Relaxed surfaces of InNi3 (Pm-3m)

Miller indices refer to the conventional cell with roughly a = 3.7 Å. A slab's termination, or an adsorbate's site, needn't be the most stable one. Unless it was free, the lattice is the bulk crystal's, which may come from another functional.

A (100) slab (3 In and 9 Ni atoms, net moment 2.8 μB), relaxed in r2SCAN with the first 4 atoms held:
12
Lattice="3.6986 0 0 0 3.6986 0 0 0 23.5865" pbc="T T F"
In 0 0 10.869
Ni 1.849 1.849 10.869
Ni 1.849 0 12.718
Ni 0 1.849 12.718
In 0 0 7.075
Ni 1.849 1.849 7.464
Ni 1.849 0 9.037
Ni 0 1.849 9.037
In 0 0 14.548
Ni 1.849 1.849 14.625
Ni 1.849 0 16.354
Ni 0 1.849 16.354

A (310) slab (18 In and 54 Ni atoms, net moment 19.5 μB), relaxed in r2SCAN:
72
Lattice="7.3972 0 0 0 11.696 0 0 0 24.8664" pbc="T T F"
Ni 1.849 2.72 7.594
Ni 1.849 9.974 7.588
In 3.75 8.189 7.672
In 7.346 8.189 7.672
Ni 4.287 2.083 7.794
Ni 6.808 2.083 7.794
Ni 5.548 0.098 8.409
Ni 1.849 0.502 8.358
In 3.703 4.625 8.624
In 7.393 4.625 8.624
Ni 1.849 6.511 8.578
Ni 5.548 6.563 8.628
Ni 0.044 10.521 8.968
Ni 3.654 10.521 8.968
Ni 5.548 8.898 9.452
Ni 5.548 3.018 9.605
Ni 1.849 8.737 9.561
Ni 1.849 3.044 9.791
In 3.703 1.181 10.083
In 7.393 1.181 10.083
Ni 0.015 6.973 10.086
Ni 3.684 6.973 10.086
Ni 5.548 5.235 10.639
Ni 1.849 5.262 10.666
Ni 1.849 11.108 10.725
Ni 5.548 11.116 10.729
Ni 3.731 3.552 11.246
Ni 7.365 3.552 11.246
In 3.71 9.321 11.281
In 7.386 9.321 11.281
Ni 5.548 1.763 11.849
Ni 5.548 7.567 11.809
Ni 1.849 1.731 11.859
Ni 1.849 7.581 11.851
Ni 0 0 12.433
Ni 3.699 0 12.433
In 0 5.848 12.433
In 3.699 5.848 12.433
Ni 5.548 4.115 13.015
Ni 1.849 9.933 13.017
Ni 5.548 9.965 13.007
Ni 1.849 4.129 13.057
In 0.011 2.375 13.585
In 3.687 2.375 13.585
Ni 0.032 8.144 13.62
Ni 3.667 8.144 13.62
Ni 1.849 0.58 14.137
Ni 5.548 0.588 14.142
Ni 5.548 6.434 14.201
Ni 1.849 6.461 14.228
Ni 3.713 4.723 14.781
Ni 7.383 4.723 14.781
In 0.004 10.515 14.784
In 3.695 10.515 14.784
Ni 5.548 8.652 15.075
Ni 5.548 2.959 15.305
Ni 1.849 8.678 15.261
Ni 1.849 2.798 15.414
Ni 3.743 1.175 15.898
Ni 7.353 1.175 15.898
Ni 1.849 5.133 16.239
In 0.004 7.071 16.243
In 3.694 7.071 16.243
Ni 5.548 5.185 16.289
Ni 5.548 11.194 16.509
Ni 1.849 11.598 16.458
Ni 0.589 9.613 17.072
Ni 3.11 9.613 17.072
In 0.051 3.507 17.195
In 3.647 3.507 17.195
Ni 5.548 1.722 17.278
Ni 5.548 8.976 17.272

A (221) slab (9 In and 27 Ni atoms, net moment 10.4 μB), relaxed in r2SCAN with the first 16 atoms held:
36
Lattice="5.2306 0 0 2.6153 7.8459 0 0 0 24.8194" pbc="T T F"
In 2.615 6.102 10.252
Ni 5.231 6.102 10.252
Ni 1.308 3.923 10.869
Ni 3.923 3.923 10.869
Ni 2.615 1.744 11.485
In 5.231 1.744 11.485
Ni 3.923 7.41 12.101
Ni 6.538 7.41 12.101
Ni 2.615 5.231 12.718
In 5.231 5.231 12.718
Ni 1.308 3.051 13.334
Ni 3.923 3.051 13.334
In 2.615 0.872 13.951
Ni 5.231 0.872 13.951
Ni 3.923 6.538 14.567
Ni 6.538 6.538 14.567
Ni 1.201 1.133 7.441
Ni 4.03 1.133 7.441
In 5.231 6.821 7.474
Ni 2.615 6.952 7.88
Ni 4.008 4.814 8.523
Ni 6.453 4.814 8.523
In 2.615 2.691 8.906
Ni 5.231 2.646 8.995
Ni 1.369 0.409 9.66
Ni 3.862 0.409 9.66
In 2.615 4.335 15.108
Ni 5.231 4.299 15.173
Ni 1.285 2.146 15.821
Ni 3.945 2.146 15.821
Ni 5.231 7.732 16.343
In 5.231 0.018 16.65
Ni 3.985 5.635 16.872
Ni 6.476 5.635 16.872
Ni 2.615 3.519 17.473
In 5.231 3.467 17.749

A (311) slab (10 In and 30 Ni atoms, net moment 10.9 μB), relaxed in r2SCAN:
40
Lattice="5.2306 0 0 2.6153 8.674 0 0 0 24.3765" pbc="T T F"
In 5.231 0.067 7.11
Ni 3.977 4.247 7.377
Ni 6.484 4.247 7.377
Ni 2.615 0.253 7.536
In 5.231 6.389 8.001
Ni 1.292 2.029 8.298
Ni 3.939 2.029 8.298
Ni 2.615 6.283 8.342
Ni 5.231 4.001 9.448
Ni 3.9 8.215 9.412
Ni 6.562 8.215 9.412
In 2.615 3.939 9.502
Ni 2.615 1.544 10.481
In 5.231 1.565 10.492
Ni 3.963 5.939 10.481
Ni 6.499 5.939 10.481
Ni 2.615 7.878 11.631
Ni 1.294 3.532 11.659
Ni 3.936 3.532 11.659
In 5.231 7.891 11.666
Ni 1.294 1.199 12.718
Ni 3.936 1.199 12.718
In 2.615 5.514 12.711
Ni 5.231 5.527 12.746
Ni 2.615 3.187 13.895
In 5.231 3.167 13.885
Ni 3.883 7.466 13.895
Ni 6.578 7.466 13.895
Ni 5.231 0.73 14.929
In 2.615 0.792 14.875
Ni 3.946 5.19 14.965
Ni 6.515 5.19 14.965
Ni 5.231 7.123 16.034
Ni 1.292 2.702 16.079
Ni 3.939 2.702 16.079
In 2.615 7.016 16.376
Ni 2.615 4.478 16.84
Ni 1.254 0.485 17
Ni 3.977 0.485 17
In 5.231 4.664 17.266

A (211) slab (7 In and 21 Ni atoms, net moment 8.1 μB), relaxed in r2SCAN with the first 12 atoms held:
28
Lattice="5.2306 0 0 0 6.4062 0 0 0 24.1546" pbc="T T F"
Ni 1.308 2.135 10.19
Ni 3.923 2.135 10.19
In 0 4.271 10.945
Ni 2.615 4.271 10.945
Ni 1.308 0 11.7
Ni 3.923 0 11.7
Ni 0 2.135 12.455
In 2.615 2.135 12.455
Ni 1.308 4.271 13.21
Ni 3.923 4.271 13.21
In 0 0 13.965
Ni 2.615 0 13.965
Ni 1.219 0.021 7.411
Ni 4.012 0.021 7.411
In 0 2.308 7.655
Ni 2.615 2.163 8.074
Ni 1.347 4.247 8.685
Ni 3.884 4.247 8.685
Ni 0 0.063 9.478
In 2.615 6.38 9.502
Ni 1.281 2.195 14.701
Ni 3.949 2.195 14.701
Ni 0 4.259 15.414
In 2.615 4.277 15.687
Ni 1.309 0.028 16.122
Ni 3.922 0.028 16.122
Ni 2.615 1.898 16.69
In 0 2.12 17.06

A (210) slab (14 In and 42 Ni atoms, net moment 14.6 μB), relaxed in r2SCAN:
56
Lattice="7.3972 0 0 0 8.2703 0 0 0 25.9184" pbc="T T F"
In 7.379 0.034 7.176
Ni 1.94 3.188 7.498
Ni 4.048 2.35 8.051
Ni 7.22 2.407 8.159
Ni 5.54 6.784 8.315
Ni 1.845 6.873 8.345
In 3.683 4.952 8.543
In 7.392 4.949 8.562
Ni 1.905 1.03 8.691
Ni 5.549 0.767 8.932
Ni 3.69 7.448 9.643
Ni 5.529 3.333 9.695
Ni 7.39 7.401 9.699
Ni 1.801 3.377 9.767
In 0.017 1.614 10.536
In 3.668 1.643 10.499
Ni 1.839 5.747 10.475
Ni 5.526 5.716 10.453
Ni 3.679 4.153 11.247
Ni 7.367 4.153 11.263
Ni 1.849 8.231 11.291
Ni 5.532 8.252 11.327
Ni 1.841 2.493 12.146
Ni 5.533 2.483 12.135
In 3.692 6.6 12.133
In 7.38 6.598 12.148
Ni 3.687 0.829 12.942
Ni 5.533 4.949 12.943
Ni 7.386 0.826 12.976
Ni 1.834 4.976 12.976
In 3.681 3.327 13.77
In 7.391 3.324 13.786
Ni 1.834 7.441 13.784
Ni 5.539 7.431 13.772
Ni 1.833 1.672 14.592
Ni 5.547 1.694 14.628
Ni 3.669 5.772 14.656
Ni 7.377 5.772 14.671
In 3.715 0.04 15.382
In 7.367 0.011 15.419
Ni 5.538 4.177 15.443
Ni 1.828 4.208 15.465
Ni 3.692 2.524 16.219
Ni 5.5 6.547 16.152
Ni 1.83 6.591 16.224
Ni 7.389 2.476 16.275
Ni 1.85 0.887 16.986
Ni 5.603 0.624 17.228
In 3.693 4.975 17.357
In 7.382 4.973 17.375
Ni 1.841 3.141 17.603
Ni 5.544 3.052 17.574
Ni 3.521 7.517 17.759
Ni 0.349 7.575 17.868
Ni 5.638 6.737 18.421
In 3.681 1.62 18.743

A (310) slab (9 In and 27 Ni atoms, net moment 9.3 μB), relaxed in r2SCAN with the first 16 atoms held:
36
Lattice="3.6986 0 0 0 11.696 0 0 0 25.4512" pbc="T T F"
In 0 1.17 10.679
Ni 0 7.018 10.679
Ni 1.849 5.263 11.264
Ni 1.849 11.111 11.264
Ni 0 3.509 11.848
In 0 9.357 11.848
Ni 1.849 1.754 12.433
Ni 1.849 7.602 12.433
Ni 0 0 13.018
In 0 5.848 13.018
Ni 1.849 4.094 13.603
Ni 1.849 9.942 13.603
In 0 2.339 14.188
Ni 0 8.187 14.188
Ni 1.849 0.585 14.772
Ni 1.849 6.433 14.772
In 0 0.007 7.164
Ni 1.849 10.052 8.039
In 0 8.175 8.236
Ni 0 2.289 8.436
Ni 1.849 0.642 8.912
Ni 1.849 6.575 9.203
In 0 4.709 9.333
Ni 0 10.536 9.543
Ni 1.849 2.973 10.07
Ni 1.849 8.803 10.113
In 0 10.548 15.271
Ni 0 4.646 15.374
Ni 1.849 2.907 15.92
Ni 1.849 8.758 15.855
Ni 0 1.157 16.466
Ni 1.849 5.104 16.766
In 0 6.976 16.756
Ni 1.849 11.114 17.007
Ni 0 9.544 17.528
Ni 1.849 8.346 18.14
